Relaxed structures from a DFT study of Ge on As's site in GaAs (F-43m)

They can include metastable forms, forms that only their symmetry keeps from distorting, and reference structures, such as a clean host or a free molecule. Many lattices were held, and may come from another functional. Learned potentials proposed many of the starting structures, and made any amorphous part.

A supercell with the defect (107 As, 108 Ga and 1 Ge atoms, charge -1), relaxed in r2SCAN:
216
Lattice="0 0 -17.0037 17.0042 0 0 0 -17.0043 0" pbc="T T T"
As 1.406 -15.583 -15.583
As 7.084 -15.588 -15.588
As 12.754 -15.587 -15.586
As 4.25 -12.754 -15.588
As 9.92 -12.753 -15.586
As 15.587 -12.755 -15.586
As 1.417 -9.919 -15.588
As 7.085 -9.919 -15.586
As 12.753 -9.919 -15.586
As 4.251 -7.083 -15.587
As 9.919 -7.085 -15.586
As 15.588 -7.084 -15.588
As 1.427 -4.254 -15.584
As 7.084 -4.251 -15.587
As 12.754 -4.249 -15.588
As 4.254 -1.428 -15.585
As 9.919 -1.417 -15.588
As 15.584 -1.405 -15.583
Ga 0.009 -14.168 -14.167
Ga 5.667 -14.172 -14.171
Ga 11.338 -14.172 -14.171
Ga 2.835 -11.337 -14.171
Ga 8.502 -11.337 -14.17
Ga 14.173 -11.338 -14.172
Ga -0.001 -8.502 -14.171
Ga 5.666 -8.5 -14.172
Ga 11.337 -8.502 -14.17
Ga 2.825 -5.67 -14.169
Ga 8.501 -5.666 -14.172
Ga 14.172 -5.667 -14.171
Ga -0.001 -2.835 -14.184
Ga 5.67 -2.826 -14.168
Ga 11.337 -2.835 -14.17
Ga 2.836 0.001 -14.184
Ga 8.502 0.001 -14.17
Ga 14.169 -0.008 -14.167
As 4.25 -15.588 -12.754
As 9.919 -15.587 -12.753
As 15.587 -15.587 -12.754
As 7.085 -12.753 -12.753
As 12.754 -12.754 -12.753
As 4.251 -9.919 -12.753
As 9.919 -9.919 -12.753
As 15.587 -9.919 -12.753
As 7.084 -7.084 -12.753
As 12.753 -7.085 -12.753
As 4.251 -4.251 -12.754
As 9.919 -4.251 -12.753
As 15.588 -4.25 -12.754
As 1.417 -1.417 -12.759
As 1.417 -12.748 -12.748
As 1.417 -7.089 -12.749
As 7.089 -1.417 -12.749
As 12.748 -1.417 -12.748
Ga 2.836 -14.171 -11.336
Ga 8.502 -14.171 -11.336
Ga 14.173 -14.173 -11.337
Ga 0.001 -11.335 -11.334
Ga 5.668 -11.337 -11.336
Ga 11.337 -11.337 -11.336
Ga 2.833 -8.504 -11.334
Ga 8.501 -8.501 -11.337
Ga 14.171 -8.502 -11.336
Ga -0.001 -5.667 -11.336
Ga 5.666 -5.666 -11.337
Ga 11.337 -5.668 -11.336
Ga 2.832 -2.832 -11.341
Ga 8.504 -2.833 -11.334
Ga 14.171 -2.835 -11.336
Ga 0.002 -0.002 -11.34
Ga 5.667 0.001 -11.336
Ga 11.335 0 -11.334
As 1.417 -15.588 -9.919
As 7.085 -15.587 -9.918
As 12.753 -15.587 -9.919
As 4.252 -12.753 -9.919
As 9.919 -12.753 -9.919
As 15.587 -12.753 -9.919
As 1.417 -9.919 -9.919
As 7.085 -9.919 -9.919
As 12.753 -9.919 -9.919
As 4.251 -7.085 -9.919
As 9.919 -7.085 -9.919
As 15.586 -7.085 -9.919
As 1.417 -4.25 -9.919
As 7.085 -4.251 -9.919
As 12.753 -4.251 -9.919
As 4.25 -1.417 -9.919
As 9.919 -1.417 -9.919
As 15.588 -1.417 -9.919
Ga 0 -14.172 -8.5
Ga 5.666 -14.172 -8.5
Ga 11.337 -14.171 -8.501
Ga 2.833 -11.335 -8.503
Ga 8.502 -11.337 -8.501
Ga 14.171 -11.337 -8.501
Ga 0 -8.505 -8.504
Ga 5.668 -8.502 -8.501
Ga 11.337 -8.502 -8.501
Ga 2.835 -5.667 -8.501
Ga 8.502 -5.668 -8.501
Ga 14.172 -5.667 -8.5
Ga 0.002 -2.832 -8.497
Ga 5.667 -2.835 -8.501
Ga 11.335 -2.833 -8.503
Ga 2.833 -0.002 -8.497
Ga 8.504 0 -8.503
Ga 14.172 0 -8.5
As 4.252 -15.587 -7.084
As 9.919 -15.587 -7.085
As 15.589 -15.59 -7.083
As 7.085 -12.753 -7.084
As 12.754 -12.754 -7.084
As 1.417 -12.749 -7.089
As 4.252 -9.919 -7.085
As 9.919 -9.919 -7.085
As 15.587 -9.919 -7.085
As 1.417 -7.09 -7.09
As 7.085 -7.085 -7.085
As 12.753 -7.085 -7.085
As 4.25 -4.25 -7.084
As 9.919 -4.252 -7.085
As 15.587 -4.252 -7.084
As 1.418 -1.418 -7.079
As 7.09 -1.417 -7.089
As 12.749 -1.417 -7.089
Ga 2.826 -14.169 -5.669
Ga 8.501 -14.172 -5.666
Ga 14.173 -14.173 -5.666
Ga 0 -11.338 -5.666
Ga 5.666 -11.338 -5.666
Ga 11.337 -11.337 -5.667
Ga 2.835 -8.502 -5.667
Ga 8.502 -8.502 -5.667
Ga 14.172 -8.501 -5.666
Ga 0.008 -5.671 -5.67
Ga 5.667 -5.667 -5.666
Ga 11.338 -5.667 -5.666
Ga 2.836 -2.836 -5.653
Ga 8.502 -2.835 -5.667
Ga 14.169 -2.826 -5.669
Ga 0.001 -0.001 -5.652
Ga 5.671 -0.008 -5.669
Ga 11.338 0 -5.666
As 1.429 -15.585 -4.253
As 7.084 -15.587 -4.251
As 4.252 -12.754 -4.251
As 9.919 -12.753 -4.251
As 1.417 -9.919 -4.25
As 7.085 -9.919 -4.252
As 12.753 -9.919 -4.251
As 9.919 -7.085 -4.252
As 15.587 -7.084 -4.252
As 1.405 -4.254 -4.255
As 12.754 -4.252 -4.252
As 7.084 -4.25 -4.25
As 4.254 -1.405 -4.255
As 15.584 -1.429 -4.254
As 12.755 -15.589 -4.249
As 15.589 -12.755 -4.249
As 4.25 -7.084 -4.25
As 9.919 -1.417 -4.25
Ga 0 -14.187 -2.834
Ga 5.671 -14.168 -2.826
Ga 11.338 -14.172 -2.834
Ga 2.833 -11.341 -2.832
Ga 8.504 -11.335 -2.833
Ga 14.172 -11.338 -2.835
Ga 0.002 -8.498 -2.832
Ga 5.667 -8.502 -2.835
Ga 11.335 -8.504 -2.833
Ga 2.835 -5.654 -2.835
Ga 8.502 -5.667 -2.835
Ga 14.169 -5.671 -2.826
Ga 0.032 -2.803 -2.801
Ga 5.654 -2.835 -2.835
Ga 11.341 -2.833 -2.832
Ga 2.803 -0.033 -2.801
Ga 8.498 -0.002 -2.831
Ga 14.186 0 -2.834
As 4.255 -15.584 -1.429
As 9.919 -15.588 -1.417
As 15.585 -15.585 -1.404
As 1.418 -12.759 -1.417
As 7.09 -12.748 -1.417
As 12.749 -12.749 -1.417
As 4.25 -9.919 -1.417
As 9.919 -9.919 -1.417
As 15.588 -9.919 -1.417
As 1.416 -7.079 -1.417
As 7.089 -7.089 -1.417
As 12.748 -7.09 -1.417
As 4.253 -4.254 -1.407
As 9.919 -4.25 -1.417
As 15.583 -4.254 -1.429
Ge 1.417 -1.417 -1.418
As 7.079 -1.417 -1.417
As 12.759 -1.417 -1.417
Ga 2.836 -14.186 0.001
Ga 8.502 -14.171 0.001
Ga 14.169 -14.169 -0.008
Ga 0.002 -11.342 -0.001
Ga 5.667 -11.337 0.001
Ga 11.335 -11.335 -0.001
Ga 2.832 -8.497 -0.002
Ga 8.504 -8.504 -0.001
Ga 14.171 -8.502 0.001
Ga 5.669 -5.669 -0.009
Ga 11.337 -5.667 0.001
Ga 17.002 -5.654 0.001
Ga 2.801 -2.803 -0.032
Ga 8.498 -2.832 -0.002
Ga 14.185 -2.834 0.002
Ga 0.035 -0.033 -0.03
Ga 5.654 0.001 0.001
Ga 11.341 -0.002 -0.001
